Relaxed structures: monolayer ZrNCl on TaS2

The learned potential PET-MAD placed the sheet on the contact. DFT then relaxed the sheet and the contact's outer planes.

The sheet on a slab of the contact (Cl14N14S36Ta18Zr14), relaxed in r2SCAN+rVV10:
96
Lattice="-1.8018 9.3626 0 -7.2073 -6.2417 0 0 0 33.2347" pbc="T T F"
S -6.607 -4.508 7.239
S -4.204 -2.427 7.239
S -7.207 -1.387 7.239
S -1.802 -0.347 7.239
S -4.805 0.694 7.239
S -7.808 1.734 7.239
S -2.402 2.774 7.239
S -5.405 3.814 7.239
S -3.003 5.895 7.239
Ta -6.006 -2.774 8.843
Ta -3.604 -0.693 8.843
Ta -6.607 0.347 8.843
Ta -1.201 1.387 8.843
Ta -4.204 2.427 8.843
Ta -7.207 3.468 8.843
Ta -1.802 4.508 8.843
Ta -4.805 5.548 8.843
Ta -2.402 7.629 8.843
S -6.607 -4.508 10.438
S -4.204 -2.427 10.438
S -7.207 -1.387 10.438
S -1.802 -0.347 10.438
S -4.805 0.694 10.438
S -7.808 1.734 10.438
S -2.402 2.774 10.438
S -5.405 3.814 10.438
S -3.003 5.895 10.438
S -7.206 -6.241 13.366
S -5.404 -1.041 13.423
S -3.006 1.055 13.382
S -5.991 2.097 13.381
S -0.618 3.126 13.386
S -3.607 4.162 13.358
S -6.592 5.193 13.379
S -1.213 6.235 13.387
S -4.201 7.263 13.382
Ta -6.022 -2.836 14.969
Ta -3.537 -0.683 14.974
Ta -6.638 0.399 14.969
Ta -1.184 1.361 14.985
Ta -4.186 2.452 14.984
Ta -7.238 3.46 14.984
Ta -1.839 4.505 14.98
Ta -4.792 5.527 14.984
Ta -2.401 7.665 14.985
S -5.406 -1.042 16.508
S -7.205 -6.24 16.615
S -3.007 1.047 16.586
S -5.989 2.088 16.581
S -0.614 3.134 16.574
S -3.606 4.163 16.619
S -6.601 5.199 16.584
S -1.202 6.238 16.571
S -4.207 7.263 16.587
Cl -7.179 -4.004 19.854
Cl -5.388 -0.871 19.866
Cl -1.783 -0.866 19.85
Cl -7.199 2.244 19.853
Cl -3.59 2.253 19.853
Cl -5.378 5.37 19.854
Cl -1.789 5.356 19.856
Zr -7.189 -1.916 21.657
Zr -3.585 -1.914 21.656
Zr -5.388 1.206 21.657
Zr -1.783 1.206 21.655
Zr -7.19 4.326 21.656
Zr -3.586 4.327 21.655
Zr -1.785 7.448 21.656
N -7.19 -6.077 22.111
N -5.386 -2.956 22.109
N -7.191 0.165 22.11
N -3.585 0.168 22.11
N -5.389 3.287 22.108
N -1.783 3.285 22.109
N -3.585 6.409 22.109
N -7.189 -1.916 23.824
N -3.585 -1.914 23.824
N -5.388 1.206 23.824
N -1.784 1.206 23.825
N -7.189 4.327 23.824
N -3.586 4.327 23.823
N -1.784 7.448 23.825
Zr -7.189 -6.076 24.279
Zr -5.387 -2.955 24.278
Zr -7.19 0.166 24.278
Zr -3.586 0.166 24.278
Zr -5.388 3.287 24.277
Zr -1.784 3.286 24.278
Zr -3.585 6.407 24.278
Cl -7.189 -3.995 26.082
Cl -5.388 -0.875 26.081
Cl -1.784 -0.875 26.082
Cl -7.189 2.246 26.082
Cl -3.586 2.246 26.081
Cl -5.387 5.367 26.081
Cl -1.784 5.367 26.081

The sheet on a slab of the contact (Cl24N24S52Ta26Zr24), relaxed in r2SCAN+rVV10:
150
Lattice="0 12.4834 0 -10.8109 -6.2417 0 0 0 32.7316" pbc="T T F"
S -10.257 -4.321 7.097
S -7.762 -1.92 7.097
S -1.94 -0.48 7.097
S -5.267 0.48 7.097
S -8.593 1.44 7.097
S -2.772 2.881 7.097
S -6.098 3.841 7.097
S -9.425 4.801 7.097
S -0.277 5.281 7.097
S -3.604 6.242 7.097
S -6.93 7.202 7.097
S -1.109 8.642 7.097
S -4.435 9.603 7.097
Ta -6.376 -3.361 8.614
Ta -9.702 -2.401 8.614
Ta -3.881 -0.96 8.614
Ta -7.207 0 8.614
Ta -10.534 0.96 8.614
Ta -1.386 1.44 8.614
Ta -4.713 2.401 8.614
Ta -8.039 3.361 8.614
Ta -2.218 4.801 8.614
Ta -5.544 5.762 8.614
Ta -8.87 6.722 8.614
Ta -3.049 8.162 8.614
Ta -0.554 10.563 8.614
S -10.257 -4.321 10.122
S -7.762 -1.92 10.122
S -1.94 -0.48 10.122
S -5.267 0.48 10.122
S -8.593 1.44 10.122
S -2.772 2.881 10.122
S -6.098 3.841 10.122
S -9.425 4.801 10.122
S -0.277 5.281 10.122
S -3.604 6.242 10.122
S -6.93 7.202 10.122
S -1.109 8.642 10.122
S -4.435 9.603 10.122
S -8.313 -3.841 13.093
S -5.826 -1.44 13.084
S -9.143 -0.48 13.087
S -3.301 0.961 13.117
S -6.643 1.893 13.102
S -9.984 2.872 13.099
S -0.812 3.383 13.11
S -4.148 4.313 13.134
S -7.494 5.257 13.116
S -10.802 6.241 13.094
S -1.676 6.749 13.12
S -5.022 7.678 13.112
S -2.503 10.091 13.099
Ta -6.389 -3.318 14.625
Ta -9.66 -2.384 14.623
Ta -3.948 -0.966 14.611
Ta -7.217 -0.035 14.624
Ta -10.499 0.906 14.614
Ta -1.37 1.472 14.608
Ta -4.742 2.383 14.63
Ta -8.011 3.318 14.611
Ta -2.195 4.802 14.632
Ta -5.54 5.768 14.631
Ta -8.845 6.766 14.607
Ta -3.093 8.163 14.616
Ta -0.556 10.558 14.585
S -8.312 -3.853 16.15
S -3.288 0.96 16.118
S -6.654 1.893 16.149
S -10 2.878 16.101
S -0.804 3.372 16.139
S -4.149 4.312 16.138
S -7.505 5.249 16.118
S -10.797 6.228 16.098
S -1.678 6.761 16.126
S -5.019 7.686 16.143
S -2.493 10.105 16.103
S -5.818 -1.433 16.164
S -9.15 -0.478 16.162
Cl -9.465 -3.008 19.437
Cl -5.852 -3.018 19.435
Cl -7.649 0.111 19.434
Cl -4.059 0.097 19.442
Cl -5.854 3.238 19.434
Cl -2.259 3.224 19.436
Cl -4.043 6.348 19.433
Cl -0.435 6.348 19.439
Cl -7.659 6.366 19.442
Cl -0.459 0.109 19.457
Cl -9.447 3.241 19.454
Cl -2.24 9.46 19.453
Zr -7.655 -4.052 21.24
Zr -9.457 -0.931 21.239
Zr -5.853 -0.932 21.239
Zr -2.25 -0.933 21.248
Zr -7.653 2.192 21.242
Zr -4.053 2.19 21.241
Zr -0.45 2.189 21.244
Zr -9.456 5.312 21.248
Zr -5.851 5.312 21.241
Zr -2.249 5.309 21.24
Zr -4.049 8.429 21.242
Zr -0.445 8.43 21.246
N -9.458 -5.089 21.697
N -7.655 -1.972 21.692
N -4.052 -1.975 21.696
N -9.453 1.149 21.696
N -5.853 1.15 21.694
N -2.254 1.149 21.698
N -7.652 4.274 21.698
N -4.051 4.27 21.695
N -0.449 4.269 21.695
N -5.851 7.391 21.695
N -2.246 7.387 21.697
N -0.446 10.511 21.701
N -7.654 -4.052 23.409
N -9.456 -0.932 23.408
N -5.853 -0.932 23.408
N -2.25 -0.932 23.413
N -7.653 2.191 23.41
N -4.053 2.19 23.41
N -0.45 2.189 23.411
N -9.456 5.312 23.413
N -5.851 5.312 23.41
N -2.249 5.308 23.41
N -4.049 8.429 23.41
N -0.446 8.429 23.412
Zr -9.457 -5.09 23.865
Zr -7.654 -1.971 23.862
Zr -4.052 -1.973 23.864
Zr -9.454 1.148 23.864
Zr -5.853 1.149 23.863
Zr -2.251 1.15 23.866
Zr -7.652 4.272 23.866
Zr -4.051 4.27 23.865
Zr -0.448 4.27 23.864
Zr -5.852 7.391 23.864
Zr -2.248 7.388 23.865
Zr -0.447 10.511 23.867
Cl -9.456 -3.012 25.667
Cl -5.853 -3.012 25.667
Cl -7.655 0.108 25.667
Cl -4.053 0.109 25.668
Cl -0.448 0.109 25.669
Cl -9.455 3.23 25.669
Cl -5.853 3.23 25.668
Cl -2.25 3.229 25.669
Cl -0.446 6.349 25.668
Cl -7.654 6.352 25.668
Cl -4.05 6.35 25.669
Cl -2.249 9.47 25.669
